Relaxed structures: amorphous Fe66Co16Zr12Si6

A learned potential made each cell by melting and quenching, and DFT then relaxed it at 0 K.

A cell of the glass, with its volume free (16 Co, 66 Fe, 6 Si and 12 Zr atoms), relaxed in r2SCAN:
100
Lattice="10.936 0 0 0 10.936 0 0 0 10.936" pbc="T T T"
Co 3.034 4.5 0.087
Fe 2.187 0.179 0.194
Fe 4.432 2.071 0.213
Fe 1.922 6.698 0.249
Fe 3.18 8.759 0.284
Fe 0.108 1.807 0.397
Co 5.346 4.397 0.353
Si 4.283 6.609 0.449
Fe 10.507 10.332 0.438
Fe 9.286 3.534 0.504
Fe 8.17 9.211 0.533
Fe 6.591 0.256 0.639
Zr 10.167 7.091 0.628
Co 6.96 2.616 0.781
Fe 0.729 4.425 0.908
Fe 5.731 8.653 0.864
Fe 7.587 4.967 1.286
Fe 8.779 0.997 1.814
Fe 1.185 9.029 1.953
Zr 4.2 10.751 2.003
Zr 2.433 2.449 2.065
Fe 5.782 6.215 2.204
Fe 0.468 0.469 2.419
Fe 3.358 5.182 2.36
Co 7.983 7.295 2.382
Fe 1.233 6.539 2.538
Fe 9.386 9.691 2.491
Fe 10.525 2.744 2.579
Fe 5.395 3.698 2.665
Fe 9.736 5.206 2.662
Fe 6.86 9.801 2.667
Fe 8.027 3.044 2.938
Zr 3.709 7.891 3.02
Fe 6.237 1.38 3.066
Fe 10.255 7.717 3.348
Fe 1.176 4.307 3.464
Co 2.21 10.588 3.674
Fe 7.257 5.123 3.896
Co 4.038 1.54 4.039
Co 6.253 7.871 3.953
Fe 10.829 9.936 4.329
Co 9.883 1.195 4.4
Fe 5.134 9.937 4.44
Fe 7.836 0.133 4.452
Fe 3.349 3.704 4.473
Fe 4.945 5.693 4.546
Fe 1.27 2.011 4.709
Fe 2.62 6.046 4.681
Co 1.617 8.295 4.666
Fe 8.379 8.731 4.66
Fe 0.265 6.079 4.755
Co 5.729 3.451 5.029
Zr 9.767 3.83 4.979
Fe 8.88 6.455 4.966
Fe 5.736 1.028 5.585
Fe 7.822 2.328 5.623
Fe 6.715 6.892 5.912
Co 10.531 8.041 5.963
Co 1.183 4.232 6.051
Zr 3.113 10.867 6.103
Fe 0.69 0.125 6.21
Fe 6.639 9.419 6.257
Co 3.803 2.451 6.481
Zr 4.168 7.729 6.628
Fe 10.22 1.897 6.847
Fe 3.248 4.828 6.844
Fe 7.798 4.91 6.756
Fe 1.508 6.64 6.752
Zr 9.324 10.214 6.874
Si 5.499 5.167 7.048
Si 10.161 5.702 6.99
Fe 8.56 7.615 7.207
Si 1.318 8.954 7.324
Fe 7.292 0.832 7.427
Fe 5.971 2.841 7.409
Fe 1.737 2.485 7.487
Fe 5.079 10.728 7.719
Si 8.388 3.019 7.963
Co 6.57 6.798 8.305
Fe 10.791 7.358 8.608
Fe 3.473 1.186 8.797
Co 3.006 9.739 8.79
Zr 0.709 0.357 8.894
Fe 4.085 3.472 8.928
Fe 2.479 7.389 8.886
Zr 1.242 4.953 8.953
Fe 4.372 5.799 9.125
Zr 6.952 9.522 9.097
Fe 10.504 2.957 9.151
Fe 9.149 5.093 9.182
Fe 6.688 4.429 9.314
Co 9.666 9.308 9.412
Fe 6.032 1.578 9.472
Si 8.505 7.336 9.532
Fe 4.753 8.15 9.497
Zr 8.738 1.055 9.934
Fe 2.028 2.574 10.148
Fe 1.056 8.881 10.157
Fe 4.641 10.548 10.287
Fe 6.614 6.644 10.701

A cell of the glass, with its volume free (16 Co, 66 Fe, 6 Si and 12 Zr atoms), relaxed in r2SCAN:
100
Lattice="10.928 0 0 0 10.928 0 0 0 10.928" pbc="T T T"
Co 3.144 1.877 0.112
Co 0.893 8.262 0.249
Fe 3.327 4.853 0.345
Fe 1.915 10.748 0.311
Co 3.597 8.49 0.546
Fe 1.261 3.347 0.552
Fe 7.753 7.998 0.565
Co 0.886 5.738 0.819
Fe 10.846 1.334 0.919
Fe 7.571 1.564 1.169
Fe 9.773 6.835 1.238
Zr 5.196 3.119 1.45
Zr 9.488 3.893 1.373
Zr 9.913 9.74 1.531
Fe 7.099 5.646 1.701
Co 5.842 8.084 1.806
Zr 4.682 10.75 1.827
Co 7.321 10.251 1.945
Co 4.53 6.054 2.07
Fe 2.353 6.953 2.201
Co 2.134 9.452 2.305
Fe 2.376 1.263 2.361
Co 8.061 8.115 2.849
Zr 2.566 4.112 2.886
Fe 9.138 1.459 2.982
Fe 0.373 2.548 3.053
Fe 7.38 3.538 3.119
Fe 0.183 5.261 3.056
Fe 0.216 7.721 3.196
Fe 4.169 8.383 3.251
Si 6.621 1.146 3.417
Fe 8.727 5.955 3.437
Fe 5.295 4.484 3.763
Fe 6.162 6.739 3.849
Fe 4.354 1.997 3.853
Co 6.281 9.419 3.97
Zr 0.493 10.579 3.954
Fe 9.552 3.759 4.213
Fe 3.719 6.29 4.471
Fe 3.522 10.624 4.451
Fe 8.363 10.632 4.523
Fe 2.321 8.5 4.624
Fe 1.97 1.826 4.723
Fe 9.354 8.444 4.687
Fe 1.466 6.243 4.942
Fe 8 2.174 5.158
Fe 10.395 1.627 5.332
Fe 3.39 3.793 5.328
Fe 0.749 3.974 5.33
Fe 7.673 4.767 5.444
Co 10.024 5.991 5.385
Fe 5.812 2.923 5.614
Co 7.644 7.134 5.614
Fe 5.99 0.24 5.708
Fe 0.384 8.308 5.893
Zr 5.024 8.291 6.014
Fe 5.32 5.378 6.07
Fe 3.827 1.449 6.232
Fe 9.948 10.219 6.368
Co 7.551 9.374 6.513
Fe 9.619 3.405 6.859
Zr 1.694 10.624 6.876
Fe 2.556 5.245 6.987
Fe 8.112 0.932 7.077
Fe 1.762 2.623 7.123
Fe 2.58 7.857 7.133
Si 0.465 6.403 7.289
Fe 9.254 7.826 7.366
Fe 4.255 3.547 7.527
Co 9.064 5.532 7.576
Fe 4.21 10.348 7.551
Si 10.525 1.275 7.666
Fe 6.759 6.618 7.693
Fe 5.725 1.6 7.853
Zr 7.01 3.941 8.083
Co 4.503 5.92 8.19
Fe 0.547 4.336 8.306
Fe 0.404 8.558 8.406
Si 8.949 10.014 8.459
Fe 6.468 10.395 8.458
Fe 3.331 1.432 8.702
Fe 4.628 8.333 8.848
Fe 7.382 8.282 9.092
Si 2.575 3.705 9.31
Fe 2.383 9.383 9.305
Fe 0.888 1.941 9.493
Fe 9.557 4.074 9.613
Fe 10.557 6.29 9.604
Zr 2.3 6.609 9.592
Zr 8.749 1.67 9.662
Fe 4.891 3.474 9.828
Fe 10.914 10.618 9.794
Fe 8.236 6.09 9.984
Si 4.204 10.595 10.034
Fe 9.645 8.407 10.097
Fe 5.927 1.328 10.308
Zr 5.602 6.278 10.494
Fe 8.034 10.347 10.629
Co 5.932 9.299 10.737
Fe 7.296 3.797 10.825

A cell of the glass, with its volume free (16 Co, 66 Fe, 6 Si and 12 Zr atoms), relaxed in r2SCAN:
100
Lattice="10.9407 0 0 0 10.9407 0 0 0 10.9407" pbc="T T T"
Fe 8.756 6.865 0.168
Fe 10.266 8.847 0.246
Fe 3.117 9.857 0.27
Fe 5.12 2.774 0.381
Co 7.383 4.387 0.391
Fe 0.623 0.066 0.525
Fe 3.051 1.227 0.561
Fe 7.453 9.009 0.593
Fe 0.372 6.796 0.65
Zr 9.578 2.533 0.899
Si 2.969 3.622 0.92
Fe 0.701 4.444 1.209
Fe 5.453 10.886 1.25
Zr 4.767 7.859 1.336
Fe 2.627 5.937 1.405
Co 9.492 5.371 1.713
Fe 1.913 8.364 1.805
Fe 8.248 0.077 1.864
Fe 1.303 2.204 2.026
Fe 6.771 2.411 2.021
Fe 7.256 6.639 2.278
Fe 9.187 8.051 2.35
Zr 5.192 4.854 2.474
Fe 10.917 9.557 2.64
Fe 1.989 10.903 2.687
Fe 6.78 9.219 2.785
Co 10.557 0.944 2.981
Zr 4.076 1.892 2.968
Co 7.883 4.259 3.002
Co 0.668 6.452 3.048
Fe 2.443 4.207 3.193
Co 3.231 6.623 3.493
Fe 6.482 0.559 3.598
Co 8.44 1.988 3.574
Zr 10.618 3.888 3.624
Zr 4.151 9.757 3.557
Co 9.182 6.164 3.897
Fe 5.402 7.432 4.04
Fe 8.856 10.363 4.178
Fe 7.823 7.968 4.446
Fe 1.476 2.072 4.515
Fe 6.937 5.706 4.758
Fe 10.178 8.357 4.831
Fe 0.565 10.584 4.827
Zr 1.895 8.074 5.016
Zr 6.409 3.036 5.053
Fe 10.003 1.677 5.182
Fe 1.876 4.955 5.228
Fe 6.324 9.69 5.183
Fe 2.795 0.248 5.336
Si 3.546 2.882 5.426
Co 8.813 4.325 5.521
Fe 10.765 6.063 5.583
Fe 5.088 0.735 5.678
Fe 7.617 0.708 5.943
Zr 4.362 5.615 5.896
Co 0.17 3.63 6.237
Fe 6.379 7.618 6.388
Fe 4.139 9.142 6.398
Fe 8.598 6.788 6.463
Fe 8.284 9.252 6.501
Fe 10.031 10.744 6.624
Fe 0.882 1.349 7.025
Fe 9.009 2.526 7.144
Fe 7.09 4.677 7.161
Fe 10.751 8.012 7.241
Fe 1.667 9.892 7.245
Co 4.711 3.328 7.36
Fe 3.599 0.9 7.543
Fe 2.262 3.32 7.515
Si 1.17 5.509 7.496
Fe 9.702 5.106 7.691
Fe 6.484 1.97 7.79
Fe 2.468 7.46 7.83
Fe 5.963 10.281 7.763
Fe 8.346 0.368 8.273
Si 3.604 5.14 8.537
Co 0.077 3.517 8.622
Zr 5.214 7.281 8.576
Fe 3.553 9.509 8.767
Fe 10.575 10.009 8.81
Zr 8.091 8.615 9.019
Fe 7.915 5.867 9.067
Fe 10.332 1.453 9.243
Fe 8.357 3.402 9.235
Fe 1.938 0.528 9.344
Fe 5.93 4.084 9.308
Si 10.454 7.047 9.361
Fe 3.513 2.855 9.524
Fe 4.573 0.599 9.728
Fe 1.348 8.786 9.769
Fe 1.716 5.038 9.97
Co 5.493 9.362 10.195
Co 10.018 4.9 10.276
Fe 3.021 7.245 10.295
Zr 7.032 1.264 10.398
Co 1.196 2.604 10.487
Si 9.218 10.783 10.622
Co 4.351 5.215 10.766
Fe 6.427 6.544 10.837

A cell of the glass, with its volume free (16 Co, 66 Fe, 6 Si and 12 Zr atoms), relaxed in r2SCAN:
100
Lattice="10.9347 0 0 0 10.9347 0 0 0 10.9347" pbc="T T T"
Fe 1.551 0.539 0.015
Si 9.729 8.185 0.039
Fe 8.796 10.343 0.007
Zr 6.37 2.733 0.156
Fe 4.826 8.752 0.178
Fe 10.473 5.866 0.326
Fe 1.142 7.719 0.35
Fe 8.6 4.427 0.489
Fe 3.571 6.48 0.718
Si 10.304 1.023 0.8
Co 3.724 1.98 0.918
Fe 0.075 3.353 0.878
Fe 2.453 3.895 1.126
Fe 5.198 0.15 1.303
Co 2.803 9.905 1.256
Fe 8.255 6.812 1.421
Fe 0.308 9.775 1.522
Fe 6.683 9.251 1.661
Fe 4.78 4.442 1.773
Fe 1.316 5.778 1.767
Co 5.706 6.953 1.791
Fe 7.599 0.54 1.918
Fe 8.737 2.599 2.094
Fe 1.468 1.582 2.174
Fe 8.961 9.223 2.218
Fe 10.463 7.383 2.287
Fe 5.681 2.208 2.709
Fe 9.983 4.851 2.663
Fe 1.85 8.015 2.67
Zr 7.151 4.822 2.784
Fe 10.019 0.435 3.048
Co 3.636 0.646 3.032
Fe 3.241 5.83 3.137
Zr 4.333 8.799 3.085
Co 3.427 3.133 3.209
Co 1.245 3.943 3.286
Fe 7.202 7.754 3.565
Fe 1.867 10.207 3.664
Fe 5.946 10.773 3.83
Fe 10.197 2.675 3.938
Fe 0.86 6.272 4.089
Fe 9.328 6.471 4.337
Si 5.112 6.548 4.36
Fe 8.184 9.998 4.358
Fe 5.424 4.171 4.635
Zr 10.719 8.945 4.729
Zr 7.46 1.88 4.781
Zr 1.61 1.678 4.924
Fe 4.523 1.874 4.856
Fe 8.629 4.272 4.886
Fe 2.51 7.833 5.16
Fe 10.066 0.624 5.339
Co 3.933 10.539 5.315
Fe 10.892 4.464 5.404
Fe 7.117 6.132 5.504
Zr 2.736 4.627 5.626
Co 8.52 7.965 5.889
Zr 6.042 8.773 6.017
Co 0.302 6.706 6.345
Co 1.86 10.32 6.251
Fe 8.168 10.825 6.623
Fe 5.728 0.69 6.686
Fe 5.048 3.161 6.766
Fe 7.139 4.192 6.783
Fe 4.888 5.938 6.845
Fe 3.287 1.632 7.067
Co 3.737 8.247 7.097
Zr 9.511 2.717 7.16
Fe 9.212 5.713 7.195
Fe 10.83 10.923 7.441
Fe 1.16 2.503 7.493
Fe 0.907 8.653 7.487
Si 0.733 4.854 7.739
Fe 2.379 6.543 7.697
Fe 4.186 10.383 7.957
Co 7.004 2.096 8.147
Fe 3.185 4.196 8.248
Fe 6.932 6.439 8.16
Zr 8.959 8.651 8.266
Fe 1.979 0.286 8.564
Fe 5.657 4.301 8.745
Fe 5.55 8.348 8.672
Si 8.954 0.458 8.772
Fe 4.625 1.995 8.986
Fe 7.976 4.184 9.09
Co 0.148 6.999 9.086
Fe 4.352 6.394 9.258
Co 0.012 1.674 9.461
Fe 10.409 4.139 9.526
Zr 2.678 8.627 9.531
Zr 6.48 10.684 9.63
Fe 2.203 2.621 9.816
Fe 8.737 6.295 9.759
Fe 0.068 9.908 9.802
Co 1.851 5.441 10.096
Si 3.786 0.14 10.273
Fe 8.808 2.193 10.31
Co 4.109 4.2 10.447
Fe 7.175 8.031 10.506
Fe 6.348 5.634 10.796
